Relaxed structures: La2Pt8P

A uniaxial stress strained La2Pt8P along [100]. Positive strain is tensile. Indices refer to the conventional cell of the ordered crystal (Amm2). The atoms and the rest of the lattice relaxed, so that the only stress is the imposed one.

La2Pt8P (Amm2), relaxed in PBEsol (VASP):
{"group": "Amm2", "cell": {"a": 4.244, "b": 17.416, "c": 5.41}, "sites": [["La", "4d", 0, 0.1236, 0.0018], ["P", "2b", 0.5, 0, 0.2705], ["Pt", "2a", 0, 0, 0.4933], ["Pt", "2b", 0.5, 0, 0.8598], ["Pt", "4d", 0, 0.2013, 0.5029], ["Pt", "4e", 0.5, 0.1101, 0.4959], ["Pt", "4e", 0.5, 0.2478, 0.7574]]}

La2Pt8P (Amm2), +0.8% uniaxial strain along [100], relaxed in r2SCAN (VASP):
{"group": "Amm2", "cell": {"a": 4.314, "b": 17.539, "c": 5.434}, "sites": [["La", "4d", 0, 0.1241, 0.0005], ["P", "2b", 0.5, 0, 0.275], ["Pt", "2a", 0, 0, 0.4902], ["Pt", "2b", 0.5, 0, 0.8654], ["Pt", "4d", 0, 0.2009, 0.5019], ["Pt", "4e", 0.5, 0.11, 0.4952], ["Pt", "4e", 0.5, 0.2475, 0.757]]}

La2Pt8P (Amm2), +0.8% uniaxial strain along [100], relaxed in PBEsol (VASP):
{"group": "Amm2", "cell": {"a": 4.278, "b": 17.367, "c": 5.396}, "sites": [["La", "4d", 0, 0.1233, 0.0018], ["P", "2b", 0.5, 0, 0.2712], ["Pt", "2a", 0, 0, 0.4932], ["Pt", "2b", 0.5, 0, 0.8597], ["Pt", "4d", 0, 0.2015, 0.5027], ["Pt", "4e", 0.5, 0.1104, 0.4959], ["Pt", "4e", 0.5, 0.2478, 0.7574]]}

La2Pt8P (Amm2), +1.6% uniaxial strain along [100], relaxed in r2SCAN (VASP):
{"group": "Amm2", "cell": {"a": 4.349, "b": 17.492, "c": 5.421}, "sites": [["La", "4d", 0, 0.1238, 0.0003], ["P", "2b", 0.5, 0, 0.2757], ["Pt", "2a", 0, 0, 0.4901], ["Pt", "2b", 0.5, 0, 0.8654], ["Pt", "4d", 0, 0.2011, 0.5017], ["Pt", "4e", 0.5, 0.1102, 0.4953], ["Pt", "4e", 0.5, 0.2475, 0.7569]]}

La2Pt8P (Amm2), +1.6% uniaxial strain along [100], relaxed in PBEsol (VASP):
{"group": "Amm2", "cell": {"a": 4.312, "b": 17.322, "c": 5.383}, "sites": [["La", "4d", 0, 0.1231, 0.0017], ["P", "2b", 0.5, 0, 0.2718], ["Pt", "2a", 0, 0, 0.4932], ["Pt", "2b", 0.5, 0, 0.8596], ["Pt", "4d", 0, 0.2016, 0.5025], ["Pt", "4e", 0.5, 0.1106, 0.4959], ["Pt", "4e", 0.5, 0.2477, 0.7574]]}

La2Pt8P (Amm2), +2.4% uniaxial strain along [100], relaxed in r2SCAN (VASP):
{"group": "Amm2", "cell": {"a": 4.383, "b": 17.449, "c": 5.408}, "sites": [["La", "4d", 0, 0.1237, 0.0003], ["P", "2b", 0.5, 0, 0.2764], ["Pt", "2a", 0, 0, 0.4898], ["Pt", "2b", 0.5, 0, 0.8653], ["Pt", "4d", 0, 0.2012, 0.5016], ["Pt", "4e", 0.5, 0.1104, 0.4953], ["Pt", "4e", 0.5, 0.2475, 0.7569]]}

La2Pt8P (Amm2), +2.4% uniaxial strain along [100], relaxed in PBEsol (VASP):
{"group": "Amm2", "cell": {"a": 4.346, "b": 17.279, "c": 5.371}, "sites": [["La", "4d", 0, 0.1229, 0.0016], ["P", "2b", 0.5, 0, 0.2724], ["Pt", "2a", 0, 0, 0.4932], ["Pt", "2b", 0.5, 0, 0.8595], ["Pt", "4d", 0, 0.2018, 0.5024], ["Pt", "4e", 0.5, 0.1108, 0.4959], ["Pt", "4e", 0.5, 0.2477, 0.7574]]}

La2Pt8P (Amm2), +2.4% uniaxial strain along [100], other dimensions held, relaxed in r2SCAN (VASP):
{"group": "Amm2", "cell": {"a": 4.383, "b": 17.588, "c": 5.448}, "sites": [["La", "4d", 0, 0.1244, 0.9994], ["P", "2b", 0.5, 0, 0.2783], ["Pt", "2a", 0, 0, 0.4892], ["Pt", "2b", 0.5, 0, 0.868], ["Pt", "4d", 0, 0.2011, 0.501], ["Pt", "4e", 0.5, 0.1102, 0.4956], ["Pt", "4e", 0.5, 0.2476, 0.7561]]}

La2Pt8P (Amm2), +2.4% uniaxial strain along [100], other dimensions held, relaxed in PBEsol (VASP):
{"group": "Amm2", "cell": {"a": 4.346, "b": 17.416, "c": 5.409}, "sites": [["La", "4d", 0, 0.1236, 0.0007], ["P", "2b", 0.5, 0, 0.2742], ["Pt", "2a", 0, 0, 0.493], ["Pt", "2b", 0.5, 0, 0.8618], ["Pt", "4d", 0, 0.2017, 0.5018], ["Pt", "4e", 0.5, 0.1106, 0.4963], ["Pt", "4e", 0.5, 0.2479, 0.7565]]}
